Relaxed surfaces of NaB6 (Pm-3m)

Miller indices refer to the conventional cell with roughly a = 4.1 Å. A slab's termination, or an adsorbate's site, needn't be the most stable one. Unless it was free, the lattice is the bulk crystal's, which may come from another functional.

A (111) slab (30 B and 5 Na atoms), relaxed in PBEsol:
35
Lattice="5.8674 0 0 2.9337 5.0813 0 0 0 25.3497" pbc="T T F"
B 5.881 0.953 7.437
B 3.893 4.828 7.689
B 7.868 4.829 7.681
Na 2.95 1.751 8.029
B 5.883 2.367 8.309
B 4.987 3.838 8.313
B 6.779 3.837 8.311
B 5.004 2.845 9.775
B 6.763 2.845 9.775
B 5.882 4.392 9.756
Na 2.949 5.074 10.467
B 2.949 0.657 10.728
B 2.066 2.184 10.737
B 3.832 2.183 10.736
B 2.066 1.156 12.181
B 3.832 1.157 12.179
B 2.95 2.688 12.185
Na 5.884 3.36 12.661
B 0.9 0.483 13.141
B 4.999 0.484 13.137
B 2.95 4.035 13.143
B 5.877 0.997 14.585
B 3.825 4.55 14.594
B 7.929 4.549 14.586
Na 2.934 1.677 14.855
B 5.89 2.342 15.547
B 6.77 3.864 15.547
B 4.991 3.877 15.566
B 5.023 2.823 17.011
B 6.744 2.864 17.013
B 5.919 4.376 17.009
Na 5.81 0.015 17.293
B 2.674 0.737 17.634
B 3.619 2.376 17.641
B 2.102 2.159 17.885

A (100) slab (48 B and 8 Na atoms), relaxed in PBEsol:
56
Lattice="5.8674 0 0 0 5.8674 0 0 0 31.4156" pbc="T T F"
Na 0 0 8.128
B 2.934 0 8.59
B 0 2.934 8.59
B 2.041 0.912 9.607
B 3.827 0.912 9.607
B 0.912 2.041 9.607
B 4.955 2.041 9.607
B 0.912 3.827 9.607
B 4.955 3.827 9.607
B 2.041 4.955 9.607
B 3.827 4.955 9.607
B 2.934 0 10.739
B 0 2.934 10.739
Na 2.934 2.934 11.719
Na 0 0 11.775
B 2.934 0 12.432
B 0 2.934 12.432
B 2.047 0.887 13.646
B 3.82 0.887 13.646
B 0.887 2.047 13.646
B 4.981 2.047 13.646
B 0.887 3.82 13.646
B 4.981 3.82 13.646
B 2.047 4.981 13.646
B 3.82 4.981 13.646
B 2.934 0 14.888
B 0 2.934 14.888
Na 0 0 15.707
Na 2.934 2.934 15.709
B 2.934 0 16.527
B 0 2.934 16.527
B 2.047 0.886 17.769
B 3.821 0.886 17.769
B 0.886 2.047 17.769
B 4.981 2.047 17.769
B 0.886 3.821 17.769
B 4.981 3.821 17.769
B 2.047 4.981 17.769
B 3.821 4.981 17.769
B 2.934 0 18.984
B 0 2.934 18.984
Na 2.934 2.934 19.64
Na 0 0 19.697
B 2.934 0 20.676
B 0 2.934 20.676
B 2.021 0.893 21.808
B 3.846 0.893 21.808
B 0.893 2.021 21.808
B 4.974 2.021 21.808
B 0.893 3.846 21.808
B 4.974 3.846 21.808
B 2.021 4.974 21.808
B 3.846 4.974 21.808
B 2.934 0 22.826
B 0 2.934 22.826
Na 2.934 2.934 23.287

A (211) slab (84 B and 14 Na atoms), relaxed in PBEsol:
98
Lattice="7.1861 0 0 0 11.7349 0 0 0 26.6765" pbc="T T F"
Na 0.299 0.052 7.742
B 2.978 0.835 7.976
B 0.691 2.985 8.233
B 3.231 4.904 8.214
B 2.849 11.029 8.163
B 1.09 8.543 8.317
B 4.652 5.418 8.402
B 2.034 2.08 8.495
B 1.99 3.928 8.499
B 4.278 0.29 8.644
B 2.305 9.599 8.632
B 3.593 6.552 8.711
B 2.447 7.76 8.871
Na 4.819 2.916 9.295
Na 4.981 8.862 9.448
B 0.662 9.661 9.54
B 0.486 2.049 9.572
B 0.471 3.909 9.575
B 0.655 7.808 9.689
B 5.382 11.639 9.711
B 5.265 6.039 9.799
B 1.901 2.997 9.993
B 2.002 8.821 10.167
B 6.804 10.814 10.211
B 6.781 0.84 10.25
B 6.682 5.046 10.262
B 6.781 6.775 10.38
Na 2.437 11.722 10.983
Na 2.339 5.809 11.086
B 5.301 0.844 11.242
B 5.27 5.024 11.334
B 5.291 6.799 11.342
B 5.344 10.804 11.281
B 2.878 2.945 11.413
B 2.918 8.806 11.548
B 6.764 11.69 11.75
B 4.321 2.043 11.911
B 4.303 3.83 11.928
B 6.708 5.884 11.855
B 4.334 7.93 12.045
B 4.352 9.681 12.008
Na 0.002 2.936 12.509
Na 0.029 8.792 12.593
B 2.864 2.041 12.935
B 2.86 3.813 12.962
B 2.88 7.92 13.046
B 2.891 9.696 13.031
B 0.476 11.725 13.125
B 0.471 5.868 13.23
B 4.32 2.933 13.446
B 1.91 0.881 13.631
B 4.314 8.811 13.551
B 1.9 10.84 13.645
B 1.931 4.988 13.715
B 1.927 6.76 13.742
Na 4.761 0.009 14.083
Na 4.789 5.865 14.167
B 0.457 0.871 14.631
B 0.487 4.971 14.749
B 0.439 10.855 14.669
B 5.269 2.917 14.821
B 0.469 6.758 14.766
B 5.212 8.846 14.927
B 1.873 11.73 15.128
B 6.686 2.002 15.335
B 6.706 3.777 15.342
B 1.913 5.857 15.264
B 6.676 7.957 15.435
B 6.633 9.732 15.396
Na 2.452 2.993 15.59
Na 2.353 8.814 15.693
B 5.196 2.026 16.297
B 5.295 3.755 16.415
B 5.196 7.961 16.426
B 5.173 9.722 16.466
B 2.789 11.715 16.51
B 2.889 5.805 16.683
B 6.711 2.762 16.878
B 4.136 0.993 16.988
B 6.595 8.897 16.965
B 4.32 4.892 17.102
B 4.305 6.752 17.104
B 4.129 10.875 17.136
Na 6.996 11.674 17.228
Na 7.158 5.885 17.381
B 2.344 1.041 17.805
B 1.197 2.249 17.966
B 0.513 8.511 18.033
B 2.485 10.937 18.044
B 2.801 4.873 18.177
B 2.756 6.722 18.182
B 0.139 3.383 18.275
B 3.701 0.258 18.359
B 4.1 5.816 18.443
B 1.559 3.897 18.462
B 1.942 9.507 18.514
B 1.813 7.966 18.7
Na 4.492 8.749 18.935

A (110) slab (48 B and 8 Na atoms), relaxed in PBEsol:
56
Lattice="5.8674 0 0 0 8.2978 0 0 0 26.5549" pbc="T T F"
B 0.437 5.03 7.288
Na 2.812 4.057 7.633
B 5.455 3.802 7.699
B 1.035 5.999 8.32
B 4.835 2.577 8.435
B 5.157 5.506 8.389
B 0.579 2.456 8.599
B 1.934 2.085 9.414
B 3.672 2.061 9.42
B 3.942 6.049 9.423
B 2.163 6.267 9.425
B 3.069 7.437 10.247
B 2.9 0.794 10.25
B 2.819 3.307 10.368
B 2.917 4.942 10.368
Na 5.866 8.257 10.423
Na 0.013 4.16 10.697
B 1.966 1.978 11.196
B 3.727 2.04 11.194
B 3.9 6.182 11.187
B 2.145 6.259 11.202
B 0.804 2.01 12.372
B 4.902 2.054 12.375
B 0.962 6.243 12.378
B 5.06 6.182 12.37
Na 2.931 8.274 13.241
B 5.766 0.799 13.264
B 5.84 3.297 13.254
Na 2.932 4.125 13.279
B 0.097 4.947 13.256
B 0.023 7.446 13.266
B 4.9 2.094 14.142
B 0.96 6.203 14.145
B 5.058 6.159 14.148
B 0.802 2.033 14.15
B 1.963 2.033 15.333
B 3.718 2.11 15.318
B 3.897 6.127 15.324
B 2.136 6.189 15.326
Na 5.849 0.011 15.823
Na 5.864 4.108 16.097
B 2.945 0.793 16.152
B 3.044 7.456 16.152
B 2.794 3.288 16.273
B 2.963 4.943 16.27
B 1.921 1.901 17.097
B 3.7 2.118 17.095
B 2.191 6.21 17.1
B 3.928 6.234 17.106
B 5.284 6.605 17.92
B 0.705 1.357 18.131
B 1.028 6.726 18.085
B 4.827 1.85 18.2
B 0.408 7.951 18.821
Na 3.051 8.206 18.887
B 5.425 0.881 19.232
